Relaxed structures: P212121 KAs(001) on F-43m GaN(100)

1 cell of KAs(001) on 4 of GaN(100), with [100] along [01-1]; the film is strained by −0.7% and −4.1% in the plane and +1.8% along its normal. The learned potential PET-MAD placed the film on the substrate, for up to three pairs of terminations. DFT then relaxed up to 6 Å on each side of the interface, with the rest of the substrate held and the rest of the film rigid, and the same atoms of each slab alone.

The interface (16 As, 36 Ga, 16 K and 36 N atoms), relaxed in r2SCAN+rVV10:
104
Lattice="0 6.359 0 -6.359 0 0 0 0 56" pbc="T T F"
Ga -4.768 1.589 6.649
Ga -1.588 4.769 6.649
N -3.102 1.591 7.217
N -0.079 1.592 7.211
N -6.281 4.771 7.217
N -3.258 4.771 7.211
Ga -3.178 0.001 8.343
Ga -0.001 0.003 8.343
Ga -6.358 3.18 8.343
Ga -3.18 3.183 8.343
N -1.59 0.005 9.472
N -4.769 3.185 9.472
N -1.59 3.177 9.471
N -4.769 6.357 9.471
Ga -4.769 1.591 10.593
Ga -1.589 1.591 10.594
Ga -4.769 4.77 10.594
Ga -1.589 4.771 10.593
N -3.179 1.59 11.712
N 0 1.59 11.712
N -3.179 4.769 11.712
N 0 4.769 11.712
Ga -3.179 0 12.836
Ga 0 0 12.836
Ga -3.179 3.179 12.836
Ga 0 3.179 12.836
N -4.769 0 13.96
N -1.59 0 13.96
N -4.769 3.179 13.96
N -1.59 3.179 13.96
Ga -4.769 1.59 15.085
Ga -1.59 1.59 15.085
Ga -4.769 4.769 15.085
Ga -1.59 4.769 15.085
N -3.179 1.59 16.209
N 0 1.59 16.209
N -3.179 4.769 16.209
N 0 4.769 16.209
Ga -3.179 0 17.333
Ga 0 0 17.333
Ga -3.179 3.179 17.333
Ga 0 3.179 17.333
N -4.769 0 18.457
N -1.59 0 18.457
N -4.769 3.179 18.457
N -1.59 3.179 18.457
Ga -4.769 1.59 19.581
Ga -1.59 1.59 19.581
Ga -4.769 4.769 19.581
Ga -1.59 4.769 19.581
N -6.355 1.595 20.703
N -3.183 1.583 20.711
N -6.354 4.772 20.692
N -3.184 4.768 20.701
Ga -6.343 3.192 21.816
Ga -3.193 3.181 21.823
Ga -3.196 6.347 21.833
Ga -6.345 6.357 21.812
N -1.587 3.197 22.911
N -1.575 6.339 22.916
N -4.77 3.191 22.964
N -4.788 6.35 22.971
Ga -1.577 1.591 23.982
Ga -4.774 1.596 24.097
Ga -4.783 4.766 24.129
Ga -1.583 4.763 24.061
N -3.137 1.725 25.138
N -0.031 1.453 25.203
N -3.158 4.852 25.203
N -0.032 4.674 25.267
Ga -2.871 0.123 25.956
Ga -0.349 3.043 26.028
K -3.707 3.386 27.179
K -5.912 6.132 27.353
As -2.609 0.699 28.342
As -0.74 2.436 28.631
As -3.087 5.41 30.003
K -4.3 2.335 30.51
As -1.234 3.922 30.52
K -1.02 0.795 31.674
K -4.643 4.945 32.747
As -4.776 1.768 33.935
K -1.213 3.462 34.261
As -0.137 0.265 34.862
As -4.089 3.444 35.667
K -3.013 0.282 36.266
As -5.81 4.947 36.592
K -5.943 1.766 37.781
K -2.765 3.95 38.628
As -2.629 0.767 39.817
K -6.192 5.433 40.142
As -0.91 2.272 40.742
As -3.317 5.452 41.548
K -4.392 2.253 42.147
As -1.597 3.948 42.473
K -1.463 0.771 43.662
K -4.582 4.899 44.549
As -4.75 1.751 45.74
K -1.241 3.39 46.01
As -0.147 0.204 46.553
As -4.109 3.348 47.545
K -3.023 0.03 48.026
As -5.867 4.972 48.317
K -6.254 1.865 49.387

The strained slab of P212121 KAs(001) alone (16 As and 16 K atoms), relaxed in r2SCAN+rVV10:
32
Lattice="0 6.359 0 -6.359 0 0 0 0 35.84" pbc="T T F"
K -3.05 3.85 6.768
As -2.636 0.773 7.797
K -6.161 5.694 8.119
As -0.872 2.387 8.576
As -3.282 5.532 9.562
K -4.376 2.337 10.135
As -1.518 3.987 10.382
K -1.357 0.845 11.561
K -4.652 4.97 12.457
As -4.785 1.792 13.646
K -1.222 3.487 13.971
As -0.145 0.289 14.572
As -4.098 3.468 15.377
K -3.022 0.306 15.976
As -5.818 4.972 16.302
K -5.951 1.79 17.491
K -2.773 3.974 18.338
As -2.638 0.792 19.527
K -6.2 5.457 19.852
As -0.919 2.296 20.452
As -3.326 5.476 21.258
K -4.401 2.278 21.857
As -1.605 3.972 22.183
K -1.472 0.795 23.372
K -4.59 4.924 24.259
As -4.759 1.776 25.45
K -1.25 3.414 25.72
As -0.155 0.229 26.263
As -4.117 3.373 27.255
K -3.032 0.054 27.737
As -5.876 4.996 28.027
K -6.263 1.889 29.097

The interface (16 As, 36 Ga, 16 K and 36 N atoms), relaxed in r2SCAN+rVV10:
104
Lattice="0 6.359 0 -6.359 0 0 0 0 60.48" pbc="T T F"
N -0.064 1.591 7.795
N -3.243 4.771 7.795
Ga -6.354 0.264 9.006
Ga -6.354 2.916 9.012
Ga -3.174 3.443 9.006
Ga -3.174 6.096 9.012
N -4.769 0.005 10.113
N -4.768 3.177 10.114
N -1.59 3.185 10.113
N -1.588 6.356 10.114
Ga -1.607 1.59 11.247
Ga -4.786 4.77 11.247
Ga -4.752 1.591 11.252
Ga -1.572 4.77 11.252
N -3.179 1.59 12.368
N -0.001 1.59 12.354
N -6.358 4.77 12.368
N -3.18 4.77 12.354
Ga -3.179 0 13.488
Ga 0 0 13.488
Ga -3.179 3.179 13.488
Ga 0 3.179 13.488
N -4.769 0 14.612
N -1.59 0 14.612
N -4.769 3.179 14.612
N -1.59 3.179 14.612
Ga -4.769 1.59 15.737
Ga -1.59 1.59 15.737
Ga -4.769 4.769 15.737
Ga -1.59 4.769 15.737
N -3.179 1.59 16.861
N 0 1.59 16.861
N -3.179 4.769 16.861
N 0 4.769 16.861
Ga -3.179 0 17.985
Ga 0 0 17.985
Ga -3.179 3.179 17.985
Ga 0 3.179 17.985
N -4.769 0 19.109
N -1.59 0 19.109
N -4.769 3.179 19.109
N -1.59 3.179 19.109
Ga -4.769 1.59 20.233
Ga -1.59 1.59 20.233
Ga -4.769 4.769 20.233
Ga -1.59 4.769 20.233
N -3.179 1.59 21.357
N 0 1.59 21.357
N -3.179 4.769 21.357
N 0 4.769 21.357
Ga -3.175 3.182 22.479
Ga -0.005 3.181 22.48
Ga -6.352 6.358 22.477
Ga -3.186 6.357 22.476
N -4.768 3.184 23.589
N -1.591 3.186 23.61
N -4.768 6.356 23.604
N -1.59 6.357 23.594
Ga -4.763 1.603 24.712
Ga -1.597 1.572 24.714
Ga -4.771 4.757 24.725
Ga -1.588 4.793 24.731
N -6.352 1.593 25.823
N -3.187 1.591 25.847
N -6.349 4.772 25.866
N -3.189 4.772 25.86
Ga -2.934 3.181 26.932
Ga -0.241 3.156 26.923
Ga -6.197 0.037 27.006
Ga -3.346 6.358 27.026
N -4.781 0.086 28.214
N -1.583 3.112 28.177
K -0.179 4.875 29.968
K -3.05 1.569 30.074
As -3.164 4.694 31.664
As -5.009 3.322 32.404
As -1.52 5.649 33.107
K -4.809 0.366 33.657
As -0.077 3.922 34.274
K -3.188 3.663 35.167
K -0.986 0.664 36.103
As -4.168 0.797 37.292
K -5.862 3.594 37.617
As -2.664 2.517 38.218
As -5.843 0.11 39.023
K -2.682 5.393 39.622
As -0.988 1.831 39.948
K -4.165 1.964 41.137
K -6.349 5.145 41.984
As -3.167 5.01 43.173
K -1.473 2.213 43.498
As -4.671 3.29 44.098
As -1.492 5.697 44.904
K -4.653 0.413 45.503
As -6.347 3.977 45.829
K -3.17 3.843 47.018
K -0.94 0.603 47.905
As -4.151 0.771 49.096
K -5.789 3.621 49.366
As -2.604 2.527 49.909
As -5.748 0.13 50.901
K -2.43 5.404 51.383
As -1.012 1.889 51.673
K -4.265 2.275 52.743
